Relaxed structures from a DFT study of SiI4 adsorbed on bare RuAl(110)

They can include metastable forms and reference structures, such as a clean host or a free molecule. Learned potentials proposed many of the starting structures, and made any amorphous part.

A slab (Al32I4Ru32Si), relaxed in r2SCAN+rVV10 with the first 32 atoms held:
69
Lattice="11.9071 0 0 -5.9535 8.4196 0 0 0 27" pbc="T T F"
Al 1.488 0 5
Al 4.465 0 5
Al 7.442 0 5
Al 10.419 0 5
Ru 0 2.105 5
Ru 2.977 2.105 5
Ru 5.954 2.105 5
Ru 8.93 2.105 5
Al -1.488 4.21 5
Al 1.488 4.21 5
Al 4.465 4.21 5
Al 7.442 4.21 5
Ru -2.977 6.315 5
Ru 0 6.315 5
Ru 2.977 6.315 5
Ru 5.954 6.315 5
Ru 0 0 7.105
Ru 2.977 0 7.105
Ru 5.954 0 7.105
Ru 8.93 0 7.105
Al -1.488 2.105 7.105
Al 1.488 2.105 7.105
Al 4.465 2.105 7.105
Al 7.442 2.105 7.105
Ru -2.977 4.21 7.105
Ru 0 4.21 7.105
Ru 2.977 4.21 7.105
Ru 5.954 4.21 7.105
Al -4.465 6.315 7.105
Al -1.488 6.315 7.105
Al 1.488 6.315 7.105
Al 4.465 6.315 7.105
Al 1.485 -0.001 9.207
Al 7.447 0.003 9.207
Al 10.42 0.003 9.163
Ru -0.002 2.105 9.184
Ru 2.976 2.093 9.209
Ru 5.95 2.092 9.209
Ru 8.935 2.104 9.182
Al -1.486 4.21 9.178
Al 1.492 4.213 9.175
Al 4.463 4.207 9.23
Al 7.438 4.209 9.176
Ru -2.969 6.327 9.218
Ru -0.007 6.332 9.217
Ru 2.976 6.316 9.179
Ru 5.955 6.312 9.18
Al -1.491 8.418 9.256
Al 4.456 2.096 11.245
Al 7.444 2.154 11.248
Al 4.466 6.363 11.227
Ru -0.011 0.026 11.291
Ru 8.94 0.022 11.293
Al -1.486 2.11 11.271
Al 1.493 2.151 11.258
Ru -2.972 4.203 11.265
Ru 0.001 4.203 11.265
Al -1.484 6.312 11.303
Al 1.502 6.269 11.259
Al 7.423 6.26 11.259
Ru 2.977 4.223 11.353
Ru 5.949 4.209 11.357
Ru 2.918 0 11.556
Ru 6.013 0.011 11.558
Si 4.461 0.157 13.177
I 4.466 4.465 13.606
I -4.82 8.129 13.639
I 1.839 8.193 13.644
I 4.46 0.294 15.618

A slab (Al32I4Ru32Si), relaxed in r2SCAN+rVV10 with the first 32 atoms held:
69
Lattice="11.9071 0 0 -5.9535 8.4196 0 0 0 27" pbc="T T F"
Al 1.488 0 5
Al 4.465 0 5
Al 7.442 0 5
Al 10.419 0 5
Ru 0 2.105 5
Ru 2.977 2.105 5
Ru 5.954 2.105 5
Ru 8.93 2.105 5
Al -1.488 4.21 5
Al 1.488 4.21 5
Al 4.465 4.21 5
Al 7.442 4.21 5
Ru -2.977 6.315 5
Ru 0 6.315 5
Ru 2.977 6.315 5
Ru 5.954 6.315 5
Ru 0 0 7.105
Ru 2.977 0 7.105
Ru 5.954 0 7.105
Ru 8.93 0 7.105
Al -1.488 2.105 7.105
Al 1.488 2.105 7.105
Al 4.465 2.105 7.105
Al 7.442 2.105 7.105
Ru -2.977 4.21 7.105
Ru 0 4.21 7.105
Ru 2.977 4.21 7.105
Ru 5.954 4.21 7.105
Al -4.465 6.315 7.105
Al -1.488 6.315 7.105
Al 1.488 6.315 7.105
Al 4.465 6.315 7.105
Al 1.493 0.002 9.207
Ru -0.007 2.094 9.218
Ru 2.976 2.108 9.181
Ru 5.954 2.103 9.179
Ru 8.937 2.088 9.216
Al -1.491 4.21 9.178
Al 1.492 4.211 9.176
Al 4.468 4.213 9.23
Al 7.438 4.207 9.174
Ru -2.975 6.315 9.184
Ru -0.004 6.316 9.182
Ru 2.98 6.328 9.209
Ru 5.955 6.327 9.209
Al -1.49 8.418 9.161
Al 1.484 8.417 9.206
Al 10.422 0.003 9.255
Al 4.464 2.059 11.227
Al 1.487 6.267 11.248
Al 4.475 6.326 11.246
Al 10.413 2.111 11.304
Al 1.508 2.16 11.259
Al 7.428 2.15 11.259
Ru -2.979 4.219 11.265
Ru -0.003 4.218 11.265
Al -1.49 6.309 11.271
Al 7.436 6.271 11.258
Ru -2.964 8.394 11.291
Ru -0.012 8.398 11.292
Ru 2.981 4.212 11.356
Ru 5.954 4.198 11.353
Ru 0.058 0.002 11.555
Ru 2.918 8.41 11.557
Si 4.469 8.271 13.177
I 7.091 0.222 13.643
I 1.843 0.29 13.638
I 4.465 3.967 13.608
I 4.47 8.157 15.619

A slab (Al32I4Ru32Si), relaxed in r2SCAN+rVV10 with the first 32 atoms held:
69
Lattice="11.9071 0 0 -5.9535 8.4196 0 0 0 27" pbc="T T F"
Al 1.488 0 5
Al 4.465 0 5
Al 7.442 0 5
Al 10.419 0 5
Ru 0 2.105 5
Ru 2.977 2.105 5
Ru 5.954 2.105 5
Ru 8.93 2.105 5
Al -1.488 4.21 5
Al 1.488 4.21 5
Al 4.465 4.21 5
Al 7.442 4.21 5
Ru -2.977 6.315 5
Ru 0 6.315 5
Ru 2.977 6.315 5
Ru 5.954 6.315 5
Ru 0 0 7.105
Ru 2.977 0 7.105
Ru 5.954 0 7.105
Ru 8.93 0 7.105
Al -1.488 2.105 7.105
Al 1.488 2.105 7.105
Al 4.465 2.105 7.105
Al 7.442 2.105 7.105
Ru -2.977 4.21 7.105
Ru 0 4.21 7.105
Ru 2.977 4.21 7.105
Ru 5.954 4.21 7.105
Al -4.465 6.315 7.105
Al -1.488 6.315 7.105
Al 1.488 6.315 7.105
Al 4.465 6.315 7.105
Al 7.417 4.208 9.147
Al 1.485 0.002 9.154
Al 4.467 0.006 9.242
Ru -0.001 2.113 9.216
Ru 2.976 2.103 9.186
Ru 5.957 2.094 9.191
Ru 8.934 2.091 9.205
Al -1.469 4.21 9.209
Al 1.501 4.212 9.221
Al 4.464 4.21 9.164
Ru -2.974 6.326 9.205
Ru -0.002 6.311 9.216
Ru 2.98 6.317 9.186
Ru 5.959 6.323 9.193
Al 1.486 8.417 9.157
Al 4.474 8.414 9.243
Al 4.459 2.123 11.237
Ru 5.94 4.206 11.238
Al 4.462 6.294 11.239
Ru 2.924 0.008 11.346
Ru 8.889 0.003 11.345
Al -1.472 2.109 11.255
Al 1.495 2.094 11.266
Al 7.438 2.133 11.315
Ru 3.003 4.206 11.339
Ru 8.909 4.205 11.272
Al -1.484 6.31 11.254
Al 1.503 6.336 11.264
Al 7.443 6.278 11.319
Ru 5.994 0.019 11.374
Ru -5.902 8.397 11.379
Ru 0.03 4.217 11.56
Si -1.708 4.211 13.071
I 10.387 0.055 13.57
I -1.521 8.318 13.566
I 1.749 4.266 13.669
I -1.866 4.2 15.515

A slab (Al32I4Ru32Si), relaxed in rev-vdW-DF2 with the first 32 atoms held:
69
Lattice="11.9714 0 0 -5.9857 8.465 0 0 0 27.1458" pbc="T T F"
Al 1.496 0 5.027
Al 4.489 0 5.027
Al 7.482 0 5.027
Al 10.475 0 5.027
Ru 0 2.116 5.027
Ru 2.993 2.116 5.027
Ru 5.986 2.116 5.027
Ru 8.978 2.116 5.027
Al -1.496 4.233 5.027
Al 1.496 4.233 5.027
Al 4.489 4.233 5.027
Al 7.482 4.233 5.027
Ru -2.993 6.349 5.027
Ru 0 6.349 5.027
Ru 2.993 6.349 5.027
Ru 5.986 6.349 5.027
Ru 0 0 7.143
Ru 2.993 0 7.143
Ru 5.986 0 7.143
Ru 8.978 0 7.143
Al -1.496 2.116 7.143
Al 1.496 2.116 7.143
Al 4.489 2.116 7.143
Al 7.482 2.116 7.143
Ru -2.993 4.233 7.143
Ru 0 4.233 7.143
Ru 2.993 4.233 7.143
Ru 5.986 4.233 7.143
Al -4.489 6.349 7.143
Al -1.496 6.349 7.143
Al 1.496 6.349 7.143
Al 4.489 6.349 7.143
Al 4.489 0.002 9.225
Al 7.488 0.003 9.222
Ru 5.987 2.124 9.234
Ru 8.97 2.12 9.22
Al -1.494 4.236 9.248
Al 4.487 4.231 9.249
Al 7.482 4.234 9.228
Ru -2.994 6.344 9.234
Ru 5.993 6.347 9.221
Al -4.495 8.464 9.222
Al 10.474 0.001 9.272
Ru 0.013 2.13 9.255
Ru 2.986 2.135 9.261
Al 1.494 4.234 9.317
Ru 0.004 6.334 9.261
Ru 2.979 6.335 9.256
Ru 6.027 0.025 11.308
Al 4.482 2.043 11.331
Al 10.466 2.093 11.26
Ru -2.979 4.25 11.34
Ru 5.97 4.22 11.341
Al -1.49 6.427 11.333
Al 4.497 6.377 11.261
Ru -3.034 8.445 11.309
Ru 8.967 0.012 11.411
Al 1.492 2.107 11.369
Al 7.5 2.146 11.362
Al 7.463 6.324 11.363
Al 1.499 6.361 11.369
Ru -5.973 8.456 11.411
Ru -0.075 4.238 11.619
Ru 3.062 4.231 11.621
Si 1.492 4.234 13.249
I -1.856 4.09 13.731
I 4.842 4.374 13.73
I 4.49 8.462 13.667
I 1.496 4.221 15.717

A slab (Al32I4Ru32Si), relaxed in vdW-DF2 with the first 32 atoms held:
69
Lattice="12.2309 0 0 -6.1155 8.6486 0 0 0 27.7344" pbc="T T F"
Al 1.528 0 5.136
Al 4.586 0 5.136
Al 7.644 0 5.136
Al 10.702 0 5.136
Ru 0 2.162 5.136
Ru 3.058 2.162 5.136
Ru 6.116 2.162 5.136
Ru 9.173 2.162 5.136
Al -1.529 4.324 5.136
Al 1.529 4.324 5.136
Al 4.586 4.324 5.136
Al 7.644 4.324 5.136
Ru -3.058 6.487 5.136
Ru 0 6.487 5.136
Ru 3.058 6.487 5.136
Ru 6.116 6.487 5.136
Ru 0 0 7.298
Ru 3.058 0 7.298
Ru 6.116 0 7.298
Ru 9.173 0 7.298
Al -1.528 2.162 7.298
Al 1.529 2.162 7.298
Al 4.586 2.162 7.298
Al 7.644 2.162 7.298
Ru -3.058 4.324 7.298
Ru 0 4.324 7.298
Ru 3.058 4.324 7.298
Ru 6.116 4.324 7.298
Al -4.586 6.487 7.298
Al -1.528 6.487 7.298
Al 1.529 6.487 7.298
Al 4.586 6.487 7.298
Al 7.642 0.009 9.445
Ru 0.014 2.155 9.449
Ru 3.046 2.172 9.446
Ru 6.129 2.172 9.427
Ru 9.168 2.154 9.436
Al -1.569 4.322 9.4
Al 4.588 4.326 9.435
Ru -3.061 6.491 9.437
Ru 0.012 6.492 9.447
Ru 3.046 6.479 9.447
Ru 6.132 6.479 9.425
Al -4.584 8.639 9.443
Al 4.593 0.005 9.473
Al 1.553 4.325 9.469
Al 7.675 4.323 9.475
Al 4.596 8.644 9.473
Al -1.533 2.174 11.519
Al 4.583 2.154 11.493
Al -1.534 6.474 11.525
Al 4.592 6.494 11.487
Ru 9.199 0.007 11.648
Al 1.546 2.113 11.589
Al 7.648 2.161 11.606
Ru -0.011 4.324 11.588
Ru 6.077 4.323 11.587
Al -4.579 6.483 11.603
Al 1.539 6.541 11.587
Ru 6.097 0.022 11.657
Ru -2.99 4.32 11.719
Ru -3.037 8.637 11.65
Ru 6.103 8.63 11.663
Ru 3.1 4.329 11.845
Si 1.326 4.334 13.443
I 10.7 0.031 14.079
I 4.931 4.336 14.148
I -1.531 8.624 14.089
I -2.856 4.313 14.449

A slab (Al32I4Ru32Si), relaxed in rev-vdW-DF2 with the first 32 atoms held:
69
Lattice="11.9714 0 0 -5.9857 8.465 0 0 0 27.1458" pbc="T T F"
Al 1.496 0 5.027
Al 4.489 0 5.027
Al 7.482 0 5.027
Al 10.475 0 5.027
Ru 0 2.116 5.027
Ru 2.993 2.116 5.027
Ru 5.986 2.116 5.027
Ru 8.978 2.116 5.027
Al -1.496 4.233 5.027
Al 1.496 4.233 5.027
Al 4.489 4.233 5.027
Al 7.482 4.233 5.027
Ru -2.993 6.349 5.027
Ru 0 6.349 5.027
Ru 2.993 6.349 5.027
Ru 5.986 6.349 5.027
Ru 0 0 7.143
Ru 2.993 0 7.143
Ru 5.986 0 7.143
Ru 8.978 0 7.143
Al -1.496 2.116 7.143
Al 1.496 2.116 7.143
Al 4.489 2.116 7.143
Al 7.482 2.116 7.143
Ru -2.993 4.233 7.143
Ru 0 4.233 7.143
Ru 2.993 4.233 7.143
Ru 5.986 4.233 7.143
Al -4.489 6.349 7.143
Al -1.496 6.349 7.143
Al 1.496 6.349 7.143
Al 4.489 6.349 7.143
Al 1.492 0.003 9.227
Ru 2.989 2.117 9.233
Ru 5.994 2.108 9.241
Ru 8.981 2.101 9.25
Al 4.486 4.232 9.217
Al 7.467 4.231 9.185
Ru 2.992 6.349 9.233
Ru -2.992 6.361 9.249
Ru 5.995 6.354 9.241
Al 1.494 8.463 9.228
Al 4.493 0.011 9.277
Ru -0.001 2.125 9.259
Al -1.479 4.233 9.262
Al 1.501 4.234 9.267
Ru -0.001 6.345 9.258
Al 4.499 8.455 9.278
Al -1.482 2.128 11.314
Al 1.491 2.071 11.348
Al 4.486 2.167 11.318
Ru 6.011 4.229 11.278
Ru 8.94 4.23 11.33
Al -1.492 6.338 11.312
Al 4.489 6.297 11.319
Al 1.499 6.403 11.344
Ru 2.99 0.018 11.38
Ru 5.983 0.025 11.41
Al 7.491 2.106 11.407
Ru 2.989 4.229 11.378
Al -4.477 6.354 11.41
Ru 5.989 8.435 11.414
Ru 2.997 8.456 11.38
Ru 0.033 4.241 11.616
Si -1.72 4.234 13.139
I 10.44 0.108 13.67
I 1.758 4.269 13.745
I -1.532 8.338 13.665
I -1.872 4.233 15.603

A slab (Al32I4Ru32Si), relaxed in vdW-DF2 with the first 32 atoms held:
69
Lattice="12.2309 0 0 -6.1155 8.6486 0 0 0 27.7344" pbc="T T F"
Al 1.528 0 5.136
Al 4.586 0 5.136
Al 7.644 0 5.136
Al 10.702 0 5.136
Ru 0 2.162 5.136
Ru 3.058 2.162 5.136
Ru 6.116 2.162 5.136
Ru 9.173 2.162 5.136
Al -1.529 4.324 5.136
Al 1.529 4.324 5.136
Al 4.586 4.324 5.136
Al 7.644 4.324 5.136
Ru -3.058 6.487 5.136
Ru 0 6.487 5.136
Ru 3.058 6.487 5.136
Ru 6.116 6.487 5.136
Ru 0 0 7.298
Ru 3.058 0 7.298
Ru 6.116 0 7.298
Ru 9.173 0 7.298
Al -1.528 2.162 7.298
Al 1.529 2.162 7.298
Al 4.586 2.162 7.298
Al 7.644 2.162 7.298
Ru -3.058 4.324 7.298
Ru 0 4.324 7.298
Ru 3.058 4.324 7.298
Ru 6.116 4.324 7.298
Al -4.586 6.487 7.298
Al -1.528 6.487 7.298
Al 1.529 6.487 7.298
Al 4.586 6.487 7.298
Ru 6.125 2.148 9.433
Ru 9.174 2.145 9.447
Ru 3.053 2.161 9.427
Al 4.582 4.324 9.425
Al 7.629 4.322 9.372
Ru -3.058 6.501 9.446
Ru 3.056 6.489 9.428
Ru 6.126 6.497 9.433
Al 1.523 0.002 9.454
Al 4.591 0.01 9.472
Ru 0.002 2.178 9.457
Al -1.517 4.325 9.468
Al 1.537 4.327 9.461
Ru 0.002 6.476 9.456
Al 1.525 8.647 9.455
Al 4.598 8.639 9.473
Al -1.51 2.195 11.531
Al 4.585 2.255 11.541
Ru 6.179 4.321 11.522
Al 4.591 6.393 11.543
Al -1.517 6.457 11.528
Ru 3.097 0.018 11.634
Al 1.52 2.073 11.578
Al 7.654 2.111 11.641
Ru 3.02 4.322 11.625
Ru 9.121 4.323 11.604
Al -4.576 6.534 11.643
Al 1.527 6.582 11.573
Ru 3.102 8.639 11.634
Ru 6.068 0.024 11.667
Ru 6.072 8.622 11.668
Ru 0.047 4.334 11.925
Si -1.761 4.337 13.437
I 4.536 0.016 14.113
I 4.533 8.628 14.117
I 1.883 4.336 14.165
I -2.005 4.331 15.941
